Relaxed structures from a DFT study of the reaction O-H* + SiMe2(NMe2)2 → O-SiMe(NMe2)2* + CH4 (first ligand exchange) on amorphous SiO2 with 4.1 OH per nm²

They can include metastable forms and reference structures, such as a clean host or a free molecule. Learned potentials proposed many of the starting structures, and made any amorphous part.

A slab (C5H26N2O60Si30), relaxed in r2SCAN+rVV10 with the first 34 atoms held:
123
Lattice="12.0481 0 0 -0.1842 12.0409 0 0 0 27.5" pbc="T T F"
H 6.495 8.504 6
H 1.397 2.37 6.221
H 5.891 4.253 6.189
H 11.44 11.547 6.236
O 0.269 11.59 6.618
O 0.771 2.226 6.933
O 8.161 3.645 7.092
H 10.634 4.226 7.212
Si 6.606 3.958 7.436
Si 6.571 8.685 7.449
Si 0.771 0.764 7.654
O 7.192 10.182 7.744
H 2.94 4.14 7.884
Si 9.444 3.98 8.027
O 5.941 2.668 8.148
O 7.549 7.546 8.092
O 5.076 8.57 8.086
O 2.237 0.405 8.21
O 6.488 5.182 8.481
O 9.145 0.083 8.704
O 11.695 0.874 8.784
O 9.067 5.368 8.81
O 3.884 10.753 8.875
O 9.703 2.679 8.951
Si 7.654 6.183 8.968
Si 7.948 10.878 9
Si 3.326 0.06 9.346
Si 10.2 1.178 9.301
Si 4.285 9.267 9.312
O 8.806 9.659 9.647
O 2.968 8.441 9.835
O 6.863 11.426 10.101
O 5.329 9.28 10.562
O 2.308 11.819 10.685
Si 3.016 4.29 9.325
O 2.999 5.885 9.463
O 4.468 1.166 9.66
Si 5.364 2.515 9.668
O 4.385 3.75 9.988
O 1.809 3.558 10.126
O 7.32 6.414 10.536
Si 2.842 7.02 10.569
O 6.526 2.618 10.805
O 10.352 1.1 10.901
Si 9.188 9.473 11.221
O 1.391 6.794 11.264
O 11.732 3.287 11.535
O 10.668 9.999 11.539
Si 1.301 3.303 11.643
O 4.126 7.027 11.574
O 8.994 7.959 11.71
Si 7.102 11.496 11.706
O 9.035 3.191 11.756
Si 10.447 2.381 11.897
Si 4.959 8.395 11.908
O 7.966 0.865 12.042
Si 7.608 2.439 12.003
Si 7.654 7.075 11.968
Si 2.003 0.269 12.142
O 8.165 10.36 12.106
O 1.935 1.905 12.214
O 0.331 11.766 12.389
O 6.402 7.988 12.49
O 1.725 4.572 12.593
Si 1.178 6.112 12.727
O 5.854 11.341 12.726
O 3.973 9.256 12.851
Si 11.41 10.574 12.854
O 7.944 6.047 13.171
O 2.75 11.61 13.277
O 10.712 1.856 13.39
O 11.732 6.085 13.355
O 0.186 9.311 13.436
O 7.126 2.774 13.51
O 1.967 7.171 13.688
O 10.367 11.263 13.917
Si 3.362 10.261 13.961
Si 1.159 8.418 14.389
Si 5.941 11.297 14.378
Si 10.301 0.745 14.484
H 8.013 10.451 14.528
H 0.965 2.489 14.608
Si 8.272 6.46 14.727
O 9.745 7.162 14.734
O 8.751 0.997 14.843
O 6.222 0.75 14.95
Si 7.37 1.885 14.874
Si 11.214 6.502 14.869
O 2.283 9.468 14.887
O 7.124 10.289 14.865
O 4.562 10.69 14.939
H 1.914 3.895 15.111
H 7.06 8.342 15.122
C 1.474 2.954 15.449
O 7.153 7.41 15.37
O 0.185 7.663 15.447
O 8.38 5.111 15.634
O 11.238 0.964 15.763
H 2.294 2.301 15.775
O 11.076 5.224 15.828
H 9.315 4.951 15.888
H 7.545 3.743 16.045
H 11.676 4.383 16.034
O 7.268 2.809 16.17
H 1.16 11.766 16.153
N 0.511 3.217 16.532
Si 11.724 1.749 17.109
C 1.389 11.772 17.219
H 1.597 4.866 17.27
H 2.454 12.011 17.338
H 9.545 2.776 17.531
C 1.198 3.916 17.634
H 1.231 10.755 17.597
N 0.723 0.68 17.917
H 2.029 3.323 18.035
C 10.295 2.277 18.151
H 0.496 4.136 18.438
H 9.812 1.405 18.597
H 10.563 2.96 18.958
C 0.957 0.714 19.346
H 1.99 1.001 19.582
H 0.29 1.426 19.832
H 0.594 11.769 19.794

A slab (C6H30N2O60Si30), relaxed in r2SCAN+rVV10 with the first 34 atoms held:
128
Lattice="12.0481 0 0 -0.1842 12.0409 0 0 0 27.5" pbc="T T F"
H 6.495 8.504 6
H 1.397 2.37 6.221
H 5.891 4.253 6.189
H 11.44 11.547 6.235
O 0.269 11.591 6.618
O 0.771 2.226 6.933
O 8.161 3.645 7.092
H 10.633 4.226 7.212
Si 6.606 3.958 7.436
Si 6.571 8.685 7.449
Si 0.771 0.764 7.654
O 7.192 10.182 7.743
H 2.94 4.14 7.884
Si 9.444 3.98 8.027
O 5.941 2.668 8.148
O 7.549 7.546 8.092
O 5.076 8.57 8.086
O 2.237 0.405 8.21
O 6.488 5.182 8.481
O 9.145 0.083 8.704
O 11.695 0.874 8.784
O 9.067 5.368 8.81
O 3.884 10.753 8.875
O 9.703 2.679 8.951
Si 7.654 6.183 8.968
Si 7.948 10.878 9
Si 3.326 0.06 9.347
Si 10.2 1.178 9.301
Si 4.285 9.267 9.312
O 8.806 9.659 9.647
O 2.968 8.441 9.835
O 6.863 11.426 10.101
O 5.329 9.28 10.562
O 2.308 11.819 10.685
Si 3.023 4.3 9.33
O 3.033 5.895 9.462
O 4.47 1.163 9.66
Si 5.367 2.511 9.664
O 4.387 3.743 9.993
O 1.81 3.608 10.156
O 7.316 6.417 10.536
Si 2.851 7.022 10.574
O 6.543 2.613 10.783
O 10.371 1.104 10.899
Si 9.187 9.466 11.219
O 1.407 6.776 11.272
O 10.67 10 11.504
O 11.735 3.293 11.552
O 4.126 7.04 11.592
Si 1.3 3.323 11.668
O 8.998 7.951 11.712
Si 7.115 11.499 11.706
O 9.052 3.189 11.763
Si 10.46 2.372 11.911
Si 4.969 8.406 11.915
O 8.008 0.86 11.998
Si 7.625 2.426 11.977
Si 7.659 7.067 11.972
Si 2.004 0.291 12.135
O 8.159 10.345 12.108
O 1.954 1.926 12.215
O 0.327 11.799 12.356
O 6.408 7.985 12.499
O 1.701 4.578 12.654
Si 1.17 6.128 12.747
O 5.878 11.386 12.746
Si 11.431 10.581 12.803
O 4.002 9.278 12.867
O 7.934 6.024 13.165
O 11.714 6.166 13.344
O 0.261 9.334 13.335
O 2.757 11.636 13.266
O 10.729 1.835 13.401
O 7.104 2.737 13.469
O 1.976 7.183 13.705
H 4.016 5.362 13.83
O 10.385 11.224 13.885
Si 3.376 10.298 13.958
H 5.44 4.374 14.156
Si 1.177 8.464 14.354
Si 5.953 11.339 14.399
Si 10.305 0.695 14.465
C 4.737 5.085 14.601
H 8.005 10.456 14.57
Si 8.283 6.385 14.733
O 9.702 7.201 14.714
O 8.746 0.953 14.785
H 2.261 2.913 14.836
Si 7.41 1.91 14.872
H 5.296 5.982 14.869
Si 11.194 6.605 14.851
O 2.298 9.501 14.88
O 7.11 10.304 14.893
O 4.561 10.741 14.948
O 6.227 0.789 14.991
H 3.748 2.015 15.145
H 7.071 8.259 15.156
O 7.142 7.326 15.405
O 0.151 7.781 15.408
C 3.027 2.709 15.587
O 8.53 5.081 15.621
O 11.229 0.801 15.792
H 8.009 4.194 15.764
O 11.231 5.346 15.864
Si 3.865 4.302 16.022
H 10.324 4.999 15.987
O 7.405 2.928 16.069
H 3.768 7.138 16.136
H 11.159 1.612 16.299
H 2.547 2.201 16.424
H 6.092 3.414 16.618
N 2.852 5.383 16.862
C 3.114 6.812 16.944
H 2.175 7.365 16.871
N 5.253 3.809 17.184
H 6.037 5.779 17.171
H 4.661 1.831 17.603
H 1.653 3.888 17.73
H 0.934 5.494 17.71
C 1.872 4.95 17.845
C 5.809 4.991 17.888
H 3.584 7.09 17.898
C 4.906 2.74 18.147
H 6.733 4.699 18.389
H 5.087 5.356 18.619
H 5.767 2.547 18.788
H 4.057 3.046 18.76
H 2.226 5.122 18.873

A slab (C6H30N2O60Si30), relaxed in r2SCAN+rVV10 with the first 34 atoms held:
128
Lattice="12.0481 0 0 -0.1842 12.0409 0 0 0 27.5" pbc="T T F"
H 6.495 8.504 6
H 1.397 2.37 6.221
H 5.891 4.253 6.189
H 11.44 11.547 6.235
O 0.269 11.591 6.618
O 0.771 2.226 6.933
O 8.161 3.645 7.092
H 10.633 4.226 7.212
Si 6.606 3.958 7.436
Si 6.571 8.685 7.449
Si 0.771 0.764 7.654
O 7.192 10.182 7.743
H 2.94 4.14 7.884
Si 9.444 3.98 8.027
O 5.941 2.668 8.148
O 7.549 7.546 8.092
O 5.076 8.57 8.086
O 2.237 0.405 8.21
O 6.488 5.182 8.481
O 9.145 0.083 8.704
O 11.695 0.874 8.784
O 9.067 5.368 8.81
O 3.884 10.753 8.875
O 9.703 2.679 8.951
Si 7.654 6.183 8.968
Si 7.948 10.878 9
Si 3.326 0.06 9.347
Si 10.2 1.178 9.301
Si 4.285 9.267 9.312
O 8.806 9.659 9.647
O 2.968 8.441 9.835
O 6.863 11.426 10.101
O 5.329 9.28 10.562
O 2.308 11.819 10.685
Si 3.025 4.301 9.33
O 3.034 5.896 9.463
O 4.47 1.163 9.66
Si 5.368 2.511 9.666
O 4.388 3.743 9.992
O 1.811 3.611 10.157
O 7.316 6.419 10.535
Si 2.851 7.022 10.575
O 6.544 2.611 10.787
O 10.373 1.106 10.9
Si 9.187 9.464 11.217
O 1.407 6.78 11.274
O 11.735 3.296 11.549
O 10.671 9.999 11.493
O 4.126 7.041 11.593
Si 1.3 3.327 11.668
O 8.999 7.95 11.713
Si 7.116 11.498 11.704
O 9.053 3.186 11.772
Si 10.464 2.373 11.913
Si 4.97 8.405 11.916
O 8.013 0.856 11.995
Si 7.627 2.422 11.982
Si 7.659 7.066 11.973
Si 2.003 0.295 12.133
O 8.159 10.342 12.108
O 1.955 1.929 12.212
O 0.323 11.806 12.352
O 6.409 7.984 12.501
O 1.697 4.582 12.655
Si 1.166 6.132 12.748
O 5.878 11.385 12.744
Si 11.429 10.584 12.79
O 4.001 9.279 12.866
O 7.935 6.018 13.162
O 11.71 6.178 13.342
O 0.268 9.342 13.321
O 2.753 11.638 13.265
O 10.746 1.836 13.403
O 7.106 2.723 13.475
O 1.973 7.185 13.708
H 4.006 5.382 13.847
O 10.372 11.219 13.869
Si 3.375 10.301 13.955
H 5.402 4.343 14.136
Si 1.175 8.47 14.346
Si 5.955 11.33 14.396
Si 10.311 0.699 14.457
H 7.981 10.39 14.471
C 4.723 5.062 14.604
Si 8.287 6.358 14.734
O 9.695 7.195 14.717
O 8.752 0.938 14.783
H 2.227 2.899 14.829
Si 7.417 1.897 14.88
H 5.312 5.935 14.891
Si 11.193 6.615 14.853
O 2.292 9.509 14.879
O 7.111 10.286 14.875
O 4.559 10.741 14.946
O 6.235 0.773 14.999
H 3.709 1.987 15.131
H 7.049 8.211 15.161
O 7.138 7.282 15.418
O 0.139 7.808 15.401
C 2.995 2.687 15.575
O 8.555 5.047 15.599
O 11.263 0.914 15.754
H 8.024 4.172 15.764
O 11.273 5.371 15.876
Si 3.843 4.271 16.016
H 10.4 4.95 15.986
O 7.398 2.913 16.077
H 3.753 7.106 16.134
H 2.507 2.185 16.411
H 11.212 0.263 16.456
H 6.077 3.383 16.609
N 2.836 5.353 16.862
C 3.099 6.781 16.943
H 2.159 7.334 16.869
N 5.23 3.767 17.174
H 6.009 5.739 17.188
H 4.642 1.783 17.568
H 1.619 3.862 17.713
H 0.93 5.477 17.731
C 1.861 4.916 17.848
C 5.78 4.942 17.896
H 3.57 7.061 17.897
C 4.884 2.686 18.124
H 6.702 4.647 18.398
H 5.053 5.297 18.626
H 4.033 2.982 18.739
H 5.744 2.486 18.764
H 2.227 5.063 18.875

A slab (C6H30N2O60Si30), relaxed in r2SCAN+rVV10 with the first 34 atoms held:
128
Lattice="12.0481 0 0 -0.1842 12.0409 0 0 0 27.5" pbc="T T F"
H 6.495 8.504 6
H 1.397 2.37 6.221
H 5.891 4.253 6.189
H 11.44 11.547 6.235
O 0.269 11.591 6.618
O 0.771 2.226 6.933
O 8.161 3.645 7.092
H 10.633 4.226 7.212
Si 6.606 3.958 7.436
Si 6.571 8.685 7.449
Si 0.771 0.764 7.654
O 7.192 10.182 7.743
H 2.94 4.14 7.884
Si 9.444 3.98 8.027
O 5.941 2.668 8.148
O 7.549 7.546 8.092
O 5.076 8.57 8.086
O 2.237 0.405 8.21
O 6.488 5.182 8.481
O 9.145 0.083 8.704
O 11.695 0.874 8.784
O 9.067 5.368 8.81
O 3.884 10.753 8.875
O 9.703 2.679 8.951
Si 7.654 6.183 8.968
Si 7.948 10.878 9
Si 3.326 0.06 9.347
Si 10.2 1.178 9.301
Si 4.285 9.267 9.312
O 8.806 9.659 9.647
O 2.968 8.441 9.835
O 6.863 11.426 10.101
O 5.329 9.28 10.562
O 2.308 11.819 10.685
Si 3.018 4.296 9.326
O 3.032 5.892 9.451
O 4.473 1.161 9.66
Si 5.366 2.512 9.668
O 4.38 3.74 9.992
O 1.798 3.601 10.14
O 7.317 6.418 10.536
Si 2.855 7.017 10.563
O 6.532 2.621 10.803
O 10.347 1.095 10.904
O 1.405 6.783 11.248
Si 9.192 9.468 11.216
O 11.722 3.273 11.542
O 10.677 9.995 11.496
O 4.134 7.028 11.577
Si 1.288 3.315 11.652
O 8.994 7.957 11.715
Si 7.104 11.492 11.705
O 9.04 3.178 11.788
Si 10.45 2.36 11.921
Si 4.962 8.4 11.911
O 7.966 0.861 12.034
Si 7.605 2.433 12.007
Si 7.654 7.073 11.969
Si 2.003 0.286 12.137
O 8.17 10.356 12.106
O 1.948 1.921 12.199
O 0.324 11.793 12.367
O 6.404 7.987 12.499
O 1.678 4.58 12.624
Si 1.164 6.133 12.72
O 5.861 11.335 12.729
Si 11.422 10.577 12.805
O 3.973 9.261 12.85
O 7.941 6.03 13.162
O 11.704 6.184 13.303
O 2.753 11.624 13.268
O 10.733 1.827 13.414
O 0.235 9.331 13.361
O 7.103 2.754 13.512
O 1.965 7.184 13.683
O 10.351 11.218 13.869
Si 3.364 10.278 13.954
H 3.615 4.421 14.218
H 4.23 6.059 14.439
Si 1.171 8.45 14.356
H 7.975 10.344 14.409
Si 5.946 11.281 14.381
Si 10.287 0.692 14.465
H 1.633 3.03 14.724
Si 8.29 6.407 14.72
O 9.724 7.182 14.724
O 8.732 0.953 14.797
Si 11.217 6.574 14.835
Si 7.366 1.86 14.87
H 5.215 4.675 14.943
C 4.186 5.061 14.887
O 2.283 9.493 14.882
O 7.123 10.26 14.855
O 4.561 10.688 14.941
O 6.213 0.732 14.965
H 3.123 2.176 15.148
H 7.014 8.221 15.161
O 7.142 7.295 15.411
O 0.161 7.755 15.416
C 2.202 2.605 15.552
O 8.484 5.041 15.587
O 11.214 0.886 15.784
H 9.424 4.895 15.829
O 11.201 5.281 15.78
H 1.608 1.788 15.965
H 7.634 3.69 16.056
O 7.281 2.781 16.17
N 3.573 5.127 16.205
H 0.012 4.962 16.34
H 11.169 0.2 16.453
H 4.338 7.022 16.724
Si 2.586 3.878 16.843
H 5.394 5.67 17.14
C 4.344 5.988 17.089
N 1.01 4.571 17.378
H 0.078 2.685 17.552
H 1.676 6.559 17.553
H 4.384 2.759 18.08
C 0.183 3.608 18.124
C 1.113 5.829 18.132
H 3.94 5.984 18.102
C 3.379 3.097 18.344
H 11.232 4.027 18.271
H 0.111 6.23 18.307
H 2.819 2.227 18.693
H 0.607 3.379 19.108
H 1.598 5.687 19.107
H 3.477 3.786 19.186

A slab (C6H30N2O60Si30), relaxed in r2SCAN+rVV10 with the first 34 atoms held:
128
Lattice="12.0481 0 0 -0.1842 12.0409 0 0 0 27.5" pbc="T T F"
H 6.495 8.504 6
H 1.397 2.37 6.221
H 5.891 4.253 6.189
H 11.44 11.547 6.236
O 0.269 11.59 6.618
O 0.771 2.226 6.933
O 8.161 3.645 7.092
H 10.634 4.226 7.212
Si 6.606 3.958 7.436
Si 6.571 8.685 7.449
Si 0.771 0.764 7.654
O 7.192 10.182 7.744
H 2.94 4.14 7.884
Si 9.444 3.98 8.027
O 5.941 2.668 8.148
O 7.549 7.546 8.092
O 5.076 8.57 8.086
O 2.237 0.405 8.21
O 6.488 5.182 8.481
O 9.145 0.083 8.704
O 11.695 0.874 8.784
O 9.067 5.368 8.81
O 3.884 10.753 8.875
O 9.703 2.679 8.951
Si 7.654 6.183 8.968
Si 7.948 10.878 9
Si 3.326 0.06 9.346
Si 10.2 1.178 9.301
Si 4.285 9.267 9.312
O 8.806 9.659 9.647
O 2.968 8.441 9.835
O 6.863 11.426 10.101
O 5.329 9.28 10.562
O 2.308 11.819 10.685
Si 3.016 4.296 9.326
O 3.032 5.892 9.448
O 4.473 1.161 9.66
Si 5.364 2.513 9.667
O 4.379 3.74 9.993
O 1.798 3.6 10.141
O 7.319 6.419 10.536
Si 2.855 7.016 10.563
O 6.532 2.623 10.8
O 10.342 1.092 10.903
O 1.406 6.777 11.249
Si 9.192 9.473 11.218
O 11.724 3.267 11.544
O 10.675 10.001 11.509
O 4.133 7.028 11.576
Si 1.29 3.311 11.653
O 8.995 7.96 11.716
Si 7.102 11.492 11.705
O 9.04 3.178 11.786
Si 10.448 2.356 11.92
Si 4.961 8.399 11.91
O 7.956 0.864 12.045
Si 7.603 2.438 12.006
Si 7.655 7.076 11.967
Si 2.007 0.283 12.139
O 8.172 10.361 12.106
O 1.952 1.919 12.201
O 0.329 11.791 12.37
O 6.404 7.988 12.498
O 1.683 4.574 12.627
Si 1.169 6.128 12.722
O 5.857 11.327 12.726
Si 11.423 10.582 12.817
O 3.972 9.257 12.851
O 7.941 6.035 13.163
O 11.709 6.165 13.311
O 2.758 11.621 13.269
O 10.723 1.821 13.411
O 0.228 9.329 13.372
O 7.096 2.775 13.506
O 1.965 7.186 13.679
O 10.366 11.234 13.886
Si 3.364 10.274 13.956
H 3.669 4.351 14.18
H 4.255 6.009 14.315
Si 1.169 8.448 14.361
Si 5.942 11.285 14.378
Si 10.277 0.696 14.482
H 7.999 10.396 14.483
Si 8.284 6.422 14.719
O 9.731 7.168 14.729
O 8.726 0.991 14.81
H 1.657 2.988 14.758
C 4.215 5.039 14.822
Si 11.222 6.561 14.839
O 6.204 0.742 14.948
Si 7.349 1.877 14.863
H 5.247 4.673 14.925
O 2.287 9.485 14.885
O 7.122 10.274 14.866
O 4.563 10.683 14.941
H 3.171 2.174 15.172
H 7.034 8.26 15.152
O 7.145 7.33 15.397
O 0.169 7.735 15.42
C 2.252 2.596 15.585
O 8.451 5.06 15.601
O 11.163 0.798 15.836
O 11.197 5.264 15.789
H 9.385 4.908 15.851
H 1.691 1.773 16.033
H 7.585 3.711 16.053
N 3.566 5.177 16.119
O 7.254 2.794 16.168
H 0.002 4.954 16.326
H 10.857 1.431 16.489
H 4.269 7.123 16.529
Si 2.642 3.918 16.828
H 5.358 5.833 17.044
C 4.3 6.114 16.958
N 1.064 4.583 17.387
H 1.631 6.608 17.468
H 0.322 2.636 17.719
H 4.499 2.868 18.043
H 3.879 6.162 17.963
C 1.129 5.872 18.092
C 0.298 3.62 18.191
C 3.499 3.204 18.328
H 11.305 3.948 18.269
H 0.114 6.231 18.289
H 2.964 2.343 18.734
H 3.616 3.932 19.134
H 1.652 5.791 19.053
H 0.7 3.518 19.206

A slab (H12O60Si29), relaxed in r2SCAN+rVV10 with the first 34 atoms held:
101
Lattice="12.0481 0 0 -0.1842 12.0409 0 0 0 27.5" pbc="T T F"
H 6.495 8.504 6
H 1.397 2.37 6.221
H 5.891 4.253 6.189
H 11.44 11.547 6.236
O 0.269 11.59 6.618
O 0.771 2.226 6.933
O 8.161 3.645 7.092
H 10.634 4.226 7.212
Si 6.606 3.958 7.436
Si 6.571 8.685 7.449
Si 0.771 0.764 7.654
O 7.192 10.182 7.744
H 2.94 4.14 7.884
Si 9.444 3.98 8.027
O 5.941 2.668 8.148
O 7.549 7.546 8.092
O 5.076 8.57 8.086
O 2.237 0.405 8.21
O 6.488 5.182 8.481
O 9.145 0.083 8.704
O 11.695 0.874 8.784
O 9.067 5.368 8.81
O 3.884 10.753 8.875
O 9.703 2.679 8.951
Si 7.654 6.183 8.968
Si 7.948 10.878 9
Si 3.326 0.06 9.346
Si 10.2 1.178 9.301
Si 4.285 9.267 9.312
O 8.806 9.659 9.647
O 2.968 8.441 9.835
O 6.863 11.426 10.101
O 5.329 9.28 10.562
O 2.308 11.819 10.685
Si 3.012 4.294 9.331
O 3.008 5.891 9.461
O 4.471 1.164 9.661
Si 5.366 2.516 9.67
O 4.383 3.747 9.988
O 1.804 3.595 10.161
O 7.32 6.419 10.535
Si 2.852 7.02 10.573
O 6.531 2.626 10.808
O 10.35 1.091 10.902
Si 9.201 9.471 11.213
O 1.41 6.788 11.285
O 10.691 9.986 11.49
O 11.73 3.267 11.564
O 4.136 7.028 11.576
Si 1.298 3.308 11.675
O 9 7.959 11.715
Si 7.11 11.489 11.705
O 9.046 3.175 11.785
Si 10.453 2.35 11.924
Si 4.96 8.402 11.911
O 7.961 0.862 12.039
Si 7.609 2.436 12.01
Si 7.653 7.084 11.964
Si 2.016 0.281 12.143
O 8.188 10.365 12.102
O 1.954 1.915 12.221
O 0.342 11.778 12.371
O 6.408 8.001 12.489
O 1.688 4.571 12.653
O 5.869 11.315 12.727
Si 1.18 6.121 12.75
O 3.964 9.256 12.846
Si 11.437 10.564 12.801
O 7.933 6.05 13.169
O 0.242 9.304 13.348
O 2.774 11.626 13.268
O 10.722 1.803 13.412
O 11.715 6.15 13.355
O 7.125 2.763 13.52
O 1.97 7.166 13.727
O 10.374 11.206 13.866
Si 3.376 10.279 13.956
Si 1.182 8.457 14.366
Si 5.958 11.277 14.38
Si 10.295 0.665 14.477
H 8.024 10.415 14.506
Si 8.234 6.468 14.723
O 9.702 7.187 14.741
O 8.744 0.945 14.814
Si 11.198 6.626 14.84
O 6.225 0.73 14.947
Si 7.38 1.855 14.869
O 2.288 9.503 14.883
O 7.141 10.265 14.863
O 4.581 10.67 14.939
H 7.035 8.353 15.136
O 7.113 7.413 15.363
O 0.156 7.771 15.426
O 8.348 5.118 15.627
O 11.21 0.749 15.808
O 11.127 5.351 15.862
H 9.24 4.962 15.972
H 7.533 3.707 16.055
O 7.323 2.761 16.181
H 11.938 5.004 16.239
H 10.9 1.288 16.537
